Relaxed structures from a DFT study of the gas-phase ligand exchange MoI4 + Si2H6 → MoHI3 + SiH3SiH2I

They can include metastable forms and fragments. Learned potentials proposed many of the starting structures.

The reactants' complex (6 H, 4 I, 1 Mo and 2 Si atoms, triplet), relaxed in ωB97X-D3(BJ):
13
pbc="F F F"
Mo -1.246 -1.419 -2.039
I 0.618 -1.277 -3.746
I -0.461 -2.637 0.039
I -3.17 -2.717 -3.049
I -2.082 0.892 -1.425
Si 1.694 0.58 0.612
H 1.322 0.354 -0.808
H 2.329 -0.656 1.141
H 2.696 1.68 0.662
Si -0.134 1.188 1.922
H 0.338 1.377 3.322
H -1.201 0.156 1.921
H -0.703 2.477 1.447
